Relaxed crystal structures

Ca3CdSe4 (P-43m), relaxed in r2SCAN+rVV10:
{"group": "P-43m", "cell": {"a": 6.426}, "sites": [["Ca", "3c", 0, 0.5, 0.5], ["Cd", "1a", 0, 0, 0], ["Se", "4e", 0.2406, 0.2406, 0.2406]]}

Sr3ZnSe4 (P-43m), relaxed in r2SCAN+rVV10:
{"group": "P-43m", "cell": {"a": 6.574}, "sites": [["Sr", "3c", 0, 0.5, 0.5], ["Zn", "1a", 0, 0, 0], ["Se", "4e", 0.2204, 0.2204, 0.2204]]}
